Relaxed surfaces of Cd2Sn2Sb3As (C2)

Miller indices refer to the conventional cell with roughly a = 14.3 Å, b = 6.5 Å, c = 6.5 Å, beta = 116.5°. A slab's termination, or an adsorbate's site, needn't be the most stable one. Unless it was free, the lattice is the bulk crystal's, which may come from another functional.

A (110) slab (3 As, 6 Cd, 9 Sb and 6 Sn atoms), relaxed in r2SCAN+rVV10 with the first 11 atoms held:
24
Lattice="6.4112 0 0 -3.1487 7.1019 0 0 0 30.7682" pbc="T T F"
Sb 3.265 6.514 11.494
Cd 1.672 1.586 12.089
Sb 0 3.702 12.935
Sn 1.683 5.832 13.719
Sb 3.147 0.883 14.363
Sn 4.728 3.083 15.119
As 3.206 5.144 15.766
Cd 1.477 0.086 16.471
Sb 0.002 2.338 17.239
Cd 1.672 4.512 17.834
Sb 0 6.628 18.679
Sb 0.508 0.373 7.544
Sb -0.563 5.51 8.255
Sn 1.172 2.797 8.874
Sn 4.648 0.063 9.361
As 3.406 2.276 10.111
Cd -1.524 4.404 10.645
Sn 4.811 1.668 19.439
Sb 3.141 3.839 20.172
Sn -1.591 5.999 20.916
As 0.041 1.048 21.468
Cd 1.063 3.484 22.005
Cd 1.471 6.92 22.727
Sb -0.519 5.273 23.455

A (001) slab (3 As, 6 Cd, 9 Sb and 6 Sn atoms), relaxed in r2SCAN+rVV10 with the first 11 atoms held:
24
Lattice="6.4469 0 0 -3.2234 7.0683 0 0 0 30.7717" pbc="T T F"
Sb 1.708 2.856 12.102
Cd -0.005 4.945 12.93
Sb 4.925 0.018 13.511
Sn 3.374 2.224 14.296
As -1.561 4.284 14.972
Sn 3.374 6.343 15.647
Sb 1.702 1.481 16.432
Cd -0.005 3.623 17.014
Sb 1.708 5.712 17.842
Cd 3.218 0.733 18.67
Sb 4.925 2.874 19.251
Sb 2.039 4.37 7.566
Sn 0.047 6.484 8.115
Cd 0.099 2.592 8.189
As 4.757 1.29 9.444
Sn 3.388 3.539 9.925
Sb -1.314 5.654 10.556
Cd 0.137 0.62 11.299
Sn 3.321 5.006 20.055
As 1.545 0.038 20.738
Sn 0.012 2.168 21.501
Sb 2.013 4.069 22.409
Cd 0.385 6.776 22.399
Sb 4.298 2.24 23.455
